Relaxed structures from a DFT study of P on W's site at the 1/2⟨111⟩ edge dislocation in W (Im-3m)

They can include metastable forms and reference structures, such as a clean host or a free molecule. Learned potentials proposed many of the starting structures, and made any amorphous part.

The defect in the dipole's cell (PW608), relaxed in PBEsol with the first 428 atoms held:
609
Lattice="39.8148 0 0 0.4843 31.2347 -2.5757 0 0 7.7272" pbc="T T T"
W 0.711 15.689 -1.291
W 3.355 15.82 -1.294
W 16.659 15.759 -1.286
W 6.01 15.929 -1.294
W 14.012 15.882 -1.284
W 8.679 15.984 -1.291
W 11.351 15.967 -1.287
W 0.592 20.234 -1.29
W 3.272 20.339 -1.292
W 16.762 20.297 -1.286
W 5.967 20.417 -1.292
W 11.377 20.444 -1.288
W 14.076 20.389 -1.286
W 8.672 20.455 -1.29
W 0.388 24.712 -1.285
W 3.152 24.807 -1.289
W 16.925 24.777 -1.291
W 5.909 24.88 -1.291
W 8.663 24.918 -1.29
W 11.415 24.911 -1.289
W 14.168 24.861 -1.289
W 22.781 28.905 -1.29
W 19.92 29.047 -1.291
W 37.164 28.962 -1.287
W 40.011 29.091 -1.287
W 3.028 29.21 -1.289
W 17.08 29.177 -1.29
W 5.849 29.31 -1.29
W 14.257 29.289 -1.29
W 8.653 29.368 -1.291
W 11.45 29.361 -1.29
W 5.374 9.097 -0.057
W 7.901 9.272 -0.063
W 0.574 0.068 -0.001
W 17.627 0.074 -0.002
W 3.426 0.197 -0.001
W 14.772 0.211 -0.003
W 6.273 0.311 -0.003
W 11.928 0.324 0
W 9.102 0.365 -0.002
W 26.237 4.12 -0.001
W 29.012 4.095 0
W 31.789 4.123 0.001
W 23.455 4.192 0
W 34.573 4.195 0
W 20.657 4.295 0.002
W 37.372 4.295 -0.003
W 0.37 4.408 -0.006
W 17.84 4.415 0.005
W 3.21 4.536 -0.01
W 14.991 4.553 0.006
W 6.105 4.687 -0.01
W 12.079 4.715 -0.001
W 9.093 4.819 0
W 23.569 8.638 -0.002
W 26.292 8.576 -0.002
W 29.019 8.553 -0.001
W 31.748 8.574 0.001
W 34.474 8.634 0.002
W 20.855 8.729 0.001
W 37.193 8.722 -0.002
W 18.154 8.838 0.008
W 39.901 8.827 -0.008
W 2.76 8.949 -0.023
W 15.489 8.968 0.026
W 10.375 9.293 0.041
W 18.364 13.384 -0.001
W 39.701 13.363 0
W 2.523 13.502 -0.004
W 15.731 13.528 0.002
W 5.157 13.643 -0.005
W 7.801 13.742 -0.004
W 13.098 13.666 0.002
W 10.452 13.753 0
W 2.43 18.047 -0.005
W 5.097 18.148 -0.005
W 15.82 18.071 0.002
W 7.779 18.21 -0.003
W 10.468 18.217 0
W 13.151 18.166 0.002
W 2.308 22.552 -0.002
W 5.031 22.632 -0.004
W 15.933 22.578 -0.001
W 7.758 22.681 -0.003
W 10.486 22.687 -0.001
W 13.212 22.651 0
W 18.875 26.91 -0.005
W 39.164 26.873 0.003
W 2.158 26.983 0
W 16.072 27.02 -0.002
W 4.952 27.076 -0.002
W 7.733 27.134 -0.003
W 10.508 27.145 -0.002
W 13.285 27.104 -0.001
W 27.611 30.897 -0.001
W 30.434 30.887 0.001
W 24.773 30.992 0
W 33.269 30.965 0
W 21.919 31.124 0
W 36.119 31.087 -0.002
W 38.972 31.217 -0.001
W 12.895 9.13 0.063
W 7.845 6.914 1.249
W 25.276 1.925 1.288
W 28.078 1.872 1.288
W 30.875 1.887 1.288
W 22.458 2.027 1.288
W 33.685 1.962 1.288
W 36.509 2.071 1.286
W 19.623 2.152 1.289
W 39.346 2.193 1.285
W 2.385 2.325 1.284
W 16.77 2.29 1.288
W 13.895 2.44 1.286
W 5.261 2.468 1.286
W 8.141 2.579 1.282
W 11.014 2.568 1.288
W 28.098 6.325 1.287
W 30.85 6.332 1.288
W 22.591 6.436 1.289
W 25.346 6.362 1.287
W 33.605 6.383 1.288
W 19.829 6.534 1.292
W 36.365 6.465 1.286
W 17.058 6.646 1.3
W 39.13 6.564 1.281
W 2.091 6.674 1.271
W 4.908 6.789 1.259
W 14.248 6.765 1.31
W 11.331 6.902 1.325
W 36.219 10.936 1.29
W 20.054 11.022 1.287
W 38.894 11.047 1.287
W 17.401 11.149 1.293
W 1.731 11.175 1.279
W 4.355 11.326 1.27
W 14.775 11.3 1.302
W 6.958 11.479 1.267
W 9.565 11.543 1.288
W 12.173 11.461 1.306
W 1.592 15.734 1.284
W 17.539 15.714 1.289
W 14.896 15.844 1.292
W 4.239 15.86 1.281
W 12.24 15.945 1.29
W 6.899 15.955 1.283
W 9.57 15.986 1.287
W 1.483 20.271 1.284
W 17.653 20.261 1.288
W 4.169 20.369 1.283
W 6.868 20.435 1.285
W 12.278 20.431 1.289
W 14.973 20.361 1.29
W 9.574 20.457 1.287
W 1.309 24.746 1.289
W 17.845 24.745 1.283
W 4.072 24.835 1.286
W 15.086 24.836 1.286
W 6.828 24.898 1.285
W 9.58 24.921 1.286
W 12.332 24.899 1.287
W 35.253 28.87 1.289
W 20.871 29.001 1.285
W 38.115 29.006 1.289
W 1.141 29.131 1.288
W 18.025 29.135 1.285
W 3.97 29.246 1.286
W 6.786 29.336 1.285
W 12.383 29.343 1.285
W 15.196 29.255 1.286
W 9.586 29.374 1.285
W 3.644 8.994 2.544
W 6.228 9.16 2.504
W 8.746 9.3 2.54
W 18.579 0.028 2.575
W 1.525 0.112 2.575
W 4.377 0.238 2.574
W 15.724 0.166 2.573
W 7.218 0.338 2.571
W 12.874 0.291 2.574
W 10.042 0.362 2.574
W 27.163 4.106 2.575
W 29.937 4.099 2.576
W 32.716 4.143 2.576
W 24.384 4.164 2.575
W 35.505 4.226 2.575
W 21.591 4.258 2.577
W 38.308 4.331 2.572
W 1.313 4.449 2.568
W 18.781 4.373 2.579
W 15.946 4.505 2.583
W 4.167 4.583 2.566
W 7.089 4.737 2.574
W 13.058 4.661 2.581
W 10.076 4.81 2.566
W 24.476 8.614 2.573
W 27.2 8.563 2.574
W 29.928 8.555 2.576
W 32.656 8.59 2.577
W 21.758 8.696 2.575
W 35.381 8.661 2.577
W 19.052 8.8 2.581
W 38.098 8.755 2.572
W 0.982 8.865 2.564
W 16.375 8.921 2.593
W 13.754 9.07 2.625
W 11.222 9.255 2.642
W 19.244 13.339 2.574
W 37.936 13.276 2.577
W 0.766 13.408 2.574
W 16.608 13.479 2.577
W 3.401 13.55 2.571
W 13.976 13.623 2.578
W 6.037 13.683 2.571
W 11.336 13.732 2.577
W 8.685 13.758 2.573
W 0.66 17.966 2.572
W 16.705 18.033 2.577
W 3.317 18.084 2.57
W 14.043 18.138 2.578
W 5.99 18.174 2.571
W 8.675 18.219 2.573
W 11.364 18.205 2.576
W 0.498 22.487 2.577
W 16.838 22.548 2.574
W 3.215 22.581 2.572
W 14.12 22.63 2.576
W 5.939 22.653 2.572
W 8.667 22.688 2.573
W 11.395 22.68 2.575
W 37.282 26.793 2.581
W 19.814 26.871 2.57
W 40.102 26.911 2.577
W 3.09 27.016 2.574
W 17.005 26.986 2.572
W 5.88 27.1 2.573
W 8.658 27.144 2.573
W 11.433 27.137 2.574
W 14.212 27.08 2.574
W 28.553 30.881 2.576
W 31.377 30.904 2.578
W 25.72 30.953 2.575
W 34.218 31.004 2.575
W 22.871 31.078 2.576
W 37.07 31.13 2.574
W 20.015 31.216 2.575
W 3.022 6.712 3.841
W 5.87 6.835 3.829
W 5.223 11.382 3.842
W 7.826 11.514 3.846
W 26.212 1.9 3.864
W 29.01 1.869 3.864
W 31.81 1.906 3.864
W 23.399 1.989 3.863
W 34.625 1.996 3.863
W 20.57 2.109 3.864
W 37.454 2.111 3.861
W 0.48 2.236 3.86
W 17.724 2.243 3.864
W 3.342 2.372 3.86
W 14.856 2.39 3.862
W 6.223 2.512 3.862
W 11.973 2.532 3.86
W 9.099 2.584 3.859
W 26.263 6.345 3.862
W 29.015 6.322 3.863
W 31.768 6.345 3.864
W 23.51 6.408 3.863
W 34.524 6.407 3.863
W 20.75 6.499 3.866
W 37.286 6.497 3.86
W 0.238 6.599 3.854
W 17.984 6.607 3.872
W 15.193 6.724 3.884
W 8.96 6.919 3.85
W 12.319 6.864 3.899
W 20.943 10.983 3.861
W 37.113 10.971 3.865
W 18.283 11.105 3.866
W 39.78 11.088 3.86
W 2.609 11.222 3.852
W 15.648 11.246 3.874
W 13.041 11.413 3.883
W 10.437 11.53 3.874
W 39.646 15.643 3.862
W 18.419 15.668 3.863
W 2.473 15.778 3.858
W 15.778 15.802 3.867
W 5.124 15.897 3.857
W 13.127 15.916 3.867
W 7.788 15.974 3.86
W 10.46 15.981 3.864
W 2.377 20.306 3.859
W 15.868 20.331 3.865
W 5.068 20.395 3.859
W 7.77 20.447 3.861
W 13.178 20.412 3.865
W 10.476 20.453 3.863
W 18.767 24.71 3.857
W 39.28 24.678 3.868
W 2.231 24.778 3.863
W 16.005 24.808 3.861
W 4.99 24.859 3.861
W 7.746 24.911 3.861
W 10.498 24.919 3.862
W 13.25 24.882 3.862
W 36.209 28.917 3.865
W 21.824 28.954 3.861
W 39.063 29.049 3.864
W 18.971 29.092 3.86
W 2.086 29.171 3.863
W 16.137 29.217 3.861
W 4.91 29.28 3.861
W 13.319 29.319 3.861
W 7.72 29.356 3.861
W 10.518 29.371 3.861
W 16.676 0.12 5.149
W 5.325 0.277 5.149
W 13.822 0.253 5.149
W 8.161 0.356 5.148
W 36.438 4.259 5.149
W 39.246 4.369 5.146
W 2.259 4.491 5.142
W 5.133 4.634 5.141
W 11.078 4.768 5.137
W 25.384 8.593 5.149
W 39.001 8.79 5.146
W 1.873 8.905 5.135
W 4.513 9.043 5.108
W 7.064 9.223 5.073
W 1.645 13.455 5.149
W 4.278 13.598 5.146
W 6.918 13.717 5.147
W 1.544 18.008 5.147
W 4.206 18.118 5.146
W 6.884 18.195 5.147
W 17.742 22.515 5.148
W 4.122 22.608 5.147
W 6.848 22.669 5.148
W 20.755 26.829 5.144
W 17.939 26.949 5.147
W 6.806 27.119 5.148
W 9.583 27.148 5.149
W 15.141 27.052 5.149
W 39.438 0.025 5.15
W 2.475 0.155 5.151
W 10.984 0.347 5.151
W 25.311 4.14 5.151
W 28.088 4.098 5.151
W 30.863 4.108 5.152
W 22.524 4.224 5.152
W 33.644 4.167 5.151
W 19.72 4.334 5.154
W 16.896 4.459 5.158
W 14.028 4.606 5.156
W 8.095 4.783 5.159
W 28.11 8.556 5.15
W 30.838 8.562 5.152
W 33.565 8.611 5.153
W 22.663 8.666 5.15
W 36.287 8.69 5.151
W 19.952 8.763 5.154
W 17.263 8.878 5.163
W 14.616 9.017 5.187
W 12.057 9.2 5.225
W 9.556 9.3 5.156
W 38.819 13.319 5.152
W 17.486 13.431 5.151
W 14.854 13.577 5.154
W 12.218 13.703 5.154
W 9.568 13.762 5.15
W 17.589 17.992 5.153
W 14.932 18.106 5.154
W 9.572 18.221 5.15
W 12.259 18.189 5.153
W 1.403 22.52 5.151
W 15.027 22.606 5.151
W 9.577 22.69 5.15
W 12.304 22.668 5.151
W 38.225 26.834 5.155
W 1.223 26.947 5.152
W 4.022 27.047 5.15
W 12.358 27.123 5.15
W 26.667 30.92 5.15
W 29.493 30.878 5.151
W 32.322 30.931 5.152
W 23.822 31.034 5.152
W 35.168 31.045 5.15
W 20.968 31.17 5.151
W 38.021 31.173 5.15
W 27.145 1.883 6.44
W 29.943 1.875 6.44
W 32.746 1.932 6.439
W 24.338 1.955 6.439
W 35.567 2.032 6.438
W 21.515 2.067 6.44
W 18.675 2.197 6.44
W 38.399 2.151 6.436
W 1.431 2.28 6.436
W 15.814 2.339 6.439
W 4.301 2.42 6.437
W 12.933 2.49 6.436
W 7.182 2.55 6.436
W 10.057 2.582 6.439
W 27.181 6.332 6.438
W 29.933 6.325 6.439
W 24.428 6.383 6.439
W 32.686 6.362 6.44
W 35.444 6.435 6.438
W 21.671 6.467 6.441
W 38.208 6.53 6.435
W 1.163 6.636 6.426
W 18.907 6.569 6.446
W 3.961 6.749 6.413
W 6.849 6.882 6.393
W 21.835 10.947 6.436
W 38.005 11.008 6.439
W 0.849 11.131 6.433
W 19.167 11.063 6.44
W 16.523 11.196 6.447
W 3.483 11.273 6.424
W 6.089 11.435 6.417
W 8.694 11.537 6.429
W 16.128 6.685 6.456
W 13.293 6.811 6.466
W 10.273 6.922 6.451
W 13.906 11.357 6.457
W 11.304 11.501 6.455
W 19.3 15.623 -1.289
W 27.297 19.738 -1.291
W 29.894 19.703 -1.291
W 32.485 19.813 -1.267
W 24.7 19.889 -1.31
W 22.082 20.049 -1.303
W 35.099 19.971 -1.272
W 37.741 20.112 -1.283
W 19.432 20.182 -1.291
W 28.306 24.285 -1.317
W 25.303 24.431 -1.319
W 34.633 24.493 -1.262
W 22.469 24.557 -1.308
W 37.431 24.604 -1.277
W 19.69 24.673 -1.297
W 28.538 28.656 -1.289
W 31.411 28.69 -1.286
W 25.665 28.752 -1.287
W 34.294 28.821 -1.287
W 31.751 24.353 -1.249
W 26.543 22.05 -0.09
W 29.024 13.028 -0.001
W 23.666 13.141 -0.004
W 26.338 13.057 -0.003
W 31.712 13.051 0.002
W 34.388 13.128 0.003
W 37.051 13.237 0.002
W 21.008 13.254 -0.003
W 26.38 17.537 -0.007
W 29.028 17.485 -0.001
W 31.677 17.524 0.006
W 34.312 17.649 0.006
W 23.747 17.671 -0.008
W 21.116 17.815 -0.004
W 36.946 17.79 0.003
W 18.474 17.95 0.001
W 39.59 17.924 -0.002
W 29.035 21.93 -0.005
W 23.984 22.227 -0.044
W 34.075 22.201 0.047
W 36.717 22.336 0.016
W 21.338 22.365 -0.016
W 18.647 22.48 -0.005
W 39.408 22.45 0.004
W 27.525 26.463 0.013
W 30.499 26.45 -0.011
W 24.571 26.637 -0.007
W 33.461 26.608 0.009
W 21.701 26.784 -0.009
W 36.336 26.75 0.008
W 31.521 22.028 0.092
W 25.418 10.834 1.284
W 28.12 10.79 1.287
W 30.826 10.798 1.288
W 33.529 10.848 1.29
W 22.728 10.914 1.284
W 25.477 15.336 1.282
W 28.136 15.262 1.282
W 30.803 15.278 1.295
W 22.822 15.446 1.282
W 33.468 15.353 1.294
W 36.12 15.469 1.292
W 20.18 15.578 1.286
W 38.764 15.6 1.288
W 28.165 19.71 1.289
W 30.762 19.725 1.289
W 25.574 19.834 1.267
W 33.361 19.865 1.31
W 22.961 19.998 1.273
W 35.978 20.022 1.303
W 20.319 20.139 1.282
W 38.627 20.154 1.29
W 29.681 24.285 1.315
W 26.276 24.372 1.254
W 32.729 24.407 1.323
W 23.406 24.519 1.264
W 35.572 24.529 1.31
W 20.614 24.636 1.277
W 38.356 24.641 1.297
W 26.625 28.708 1.287
W 29.498 28.653 1.29
W 32.371 28.729 1.287
W 23.741 28.853 1.287
W 27.374 22.009 2.482
W 24.847 22.175 2.518
W 27.233 13.04 2.573
W 29.92 13.028 2.577
W 24.555 13.109 2.572
W 32.604 13.074 2.576
W 21.892 13.214 2.572
W 35.278 13.161 2.578
W 27.262 17.506 2.567
W 29.9 17.494 2.584
W 24.626 17.625 2.568
W 32.543 17.572 2.583
W 35.184 17.699 2.583
W 21.995 17.771 2.573
W 37.826 17.835 2.577
W 19.355 17.906 2.575
W 29.831 21.9 2.636
W 34.937 22.246 2.611
W 22.227 22.319 2.556
W 19.547 22.443 2.568
W 37.608 22.376 2.587
W 28.524 26.42 2.582
W 31.506 26.503 2.578
W 25.541 26.579 2.568
W 22.651 26.738 2.567
W 34.428 26.659 2.584
W 32.338 22.081 2.656
W 26.483 19.777 3.838
W 23.847 19.945 3.844
W 27.271 24.338 3.833
W 24.35 24.477 3.84
W 21.54 24.597 3.848
W 26.317 10.814 3.862
W 29.022 10.789 3.863
W 31.728 10.81 3.864
W 23.624 10.884 3.859
W 34.425 10.876 3.866
W 26.357 15.299 3.859
W 29.027 15.263 3.863
W 31.697 15.289 3.867
W 23.704 15.405 3.858
W 34.354 15.388 3.868
W 21.06 15.533 3.86
W 37.002 15.512 3.866
P 29.029 19.691 3.861
W 31.576 19.758 3.888
W 34.212 19.919 3.884
W 21.204 20.095 3.855
W 36.855 20.068 3.872
W 18.548 20.222 3.862
W 39.512 20.195 3.864
W 30.749 24.324 3.893
W 33.685 24.452 3.89
W 36.503 24.567 3.88
W 27.584 28.67 3.86
W 30.453 28.659 3.869
W 24.702 28.802 3.863
W 33.333 28.775 3.864
W 28.129 13.031 5.149
W 25.448 13.083 5.149
W 22.778 13.175 5.148
W 20.126 13.296 5.149
W 28.156 17.499 5.142
W 25.514 17.588 5.143
W 22.876 17.721 5.143
W 20.236 17.861 5.15
W 28.231 21.909 5.084
W 25.724 22.108 5.075
W 23.119 22.273 5.119
W 20.447 22.405 5.14
W 29.502 26.412 5.149
W 26.521 26.523 5.149
W 23.606 26.69 5.143
W 30.817 13.035 5.153
W 33.498 13.098 5.153
W 36.165 13.198 5.154
W 30.795 17.495 5.16
W 33.433 17.605 5.158
W 36.066 17.747 5.154
W 38.708 17.88 5.151
W 30.688 21.991 5.241
W 33.212 22.149 5.214
W 35.828 22.291 5.173
W 38.508 22.414 5.159
W 32.489 26.555 5.16
W 35.384 26.706 5.16
W 27.219 10.801 6.438
W 29.924 10.789 6.439
W 32.628 10.828 6.441
W 24.519 10.855 6.436
W 35.324 10.905 6.442
W 27.25 15.285 6.431
W 29.916 15.258 6.444
W 32.578 15.323 6.444
W 24.589 15.368 6.432
W 35.236 15.427 6.444
W 21.941 15.489 6.434
W 37.883 15.555 6.44
